Relaxed crystal structures

K3Cr11S18 (C2/m), relaxed in r2SCAN:
{"group": "C2/m", "cell": {"a": 21.28, "b": 3.508, "c": 16.44, "beta": 99.82}, "sites": [["K", "2a", 0, 0, 0], ["K", "4i", 0.3046, 0, 0.4074], ["Cr", "2d", 0, 0.5, 0.5], ["Cr", "4i", 0.0306, 0, 0.7527], ["Cr", "4i", 0.09, 0, 0.3664], ["Cr", "4i", 0.2081, 0, 0.0714], ["Cr", "4i", 0.333, 0, 0.1792], ["Cr", "4i", 0.3486, 0, 0.776], ["S", "4i", 0.0762, 0, 0.218], ["S", "4i", 0.0787, 0, 0.5076], ["S", "4i", 0.1355, 0, 0.7267], ["S", "4i", 0.2063, 0, 0.9242], ["S", "4i", 0.2269, 0, 0.2183], ["S", "4i", 0.3326, 0, 0.6238], ["S", "4i", 0.3655, 0, 0.9257], ["S", "4i", 0.4381, 0, 0.1511], ["S", "4i", 0.4954, 0, 0.6469]]}

MgCr2S4 (Fd-3m), relaxed in HSE06:
{"group": "Fd-3m", "origin": 2, "cell": {"a": 10.172}, "sites": [["Mg", "8a", 0.125, 0.125, 0.125], ["Cr", "16d", 0.5, 0.5, 0.5], ["S", "32e", 0.2628, 0.2628, 0.2628]]}

Zn3MnCr8Se16 (R3m), relaxed in r2SCAN:
{"group": "R3m", "cell": {"a": 7.471, "c": 36.612}, "sites": [["Zn", "3a", 0, 0, 0], ["Zn", "3a", 0, 0, 0.1249], ["Zn", "3a", 0, 0, 0.5], ["Mn", "3a", 0, 0, 0.6252], ["Cr", "3a", 0, 0, 0.3126], ["Cr", "3a", 0, 0, 0.8124], ["Cr", "9b", 0.1664, 0.8336, 0.3963], ["Cr", "9b", 0.1668, 0.8332, 0.8954], ["Se", "3a", 0, 0, 0.1919], ["Se", "3a", 0, 0, 0.433], ["Se", "3a", 0, 0, 0.6932], ["Se", "3a", 0, 0, 0.9326], ["Se", "9b", 0.1525, 0.8475, 0.2689], ["Se", "9b", 0.1541, 0.8459, 0.7694], ["Se", "9b", 0.1793, 0.8207, 0.0226], ["Se", "9b", 0.1793, 0.8207, 0.5222]]}

LuMg2Cr3S8 (R-3m), relaxed in r2SCAN:
{"group": "R-3m", "cell": {"a": 7.309, "c": 18.107}, "sites": [["Lu", "3a", 0, 0, 0], ["Mg", "6c", 0, 0, 0.3755], ["Cr", "9d", 0.5, 0, 0.5], ["S", "6c", 0, 0, 0.2374], ["S", "18h", 0.1573, 0.8427, 0.0944]]}

CdCr2Se3S (Imm2), relaxed in r2SCAN:
{"group": "Imm2", "cell": {"a": 7.564, "b": 7.535, "c": 10.679}, "sites": [["Cd", "2a", 0, 0, 0], ["Cd", "2b", 0, 0.5, 0.2263], ["Cr", "4c", 0.2515, 0, 0.3526], ["Cr", "4d", 0, 0.2573, 0.607], ["Se", "4c", 0.2183, 0, 0.5894], ["Se", "4d", 0, 0.2232, 0.3687], ["Se", "4d", 0, 0.2738, 0.8452], ["S", "4c", 0.2853, 0, 0.1249]]}

HgCr2Se3S (Imm2), relaxed in r2SCAN:
{"group": "Imm2", "cell": {"a": 7.577, "b": 7.541, "c": 10.699}, "sites": [["Hg", "2a", 0, 0, 0], ["Hg", "2b", 0, 0.5, 0.2236], ["Cr", "4c", 0.2516, 0, 0.3506], ["Cr", "4d", 0, 0.2573, 0.605], ["Se", "4c", 0.2168, 0, 0.5866], ["Se", "4d", 0, 0.2219, 0.3675], ["Se", "4d", 0, 0.2749, 0.8426], ["S", "4c", 0.2869, 0, 0.1238]]}

KCr3S5 (C2/m), relaxed in r2SCAN:
{"group": "C2/m", "cell": {"a": 19.304, "b": 3.523, "c": 12.17, "beta": 123.41}, "sites": [["K", "4i", 0.2463, 0, 0.3268], ["Cr", "2a", 0, 0, 0], ["Cr", "2c", 0, 0, 0.5], ["Cr", "4i", 0.3368, 0, 0.1119], ["Cr", "4i", 0.4827, 0, 0.7273], ["S", "4i", 0.0737, 0, 0.8909], ["S", "4i", 0.0959, 0, 0.4235], ["S", "4i", 0.2432, 0, 0.8827], ["S", "4i", 0.4176, 0, 0.8454], ["S", "4i", 0.4252, 0, 0.3493]]}

Mg2GaCr3S8 (R-3m), relaxed in r2SCAN:
{"group": "R-3m", "cell": {"a": 7.217, "c": 17.695}, "sites": [["Mg", "6c", 0, 0, 0.3756], ["Ga", "3a", 0, 0, 0], ["Cr", "9d", 0.5, 0, 0.5], ["S", "6c", 0, 0, 0.2378], ["S", "18h", 0.151, 0.849, 0.0887]]}
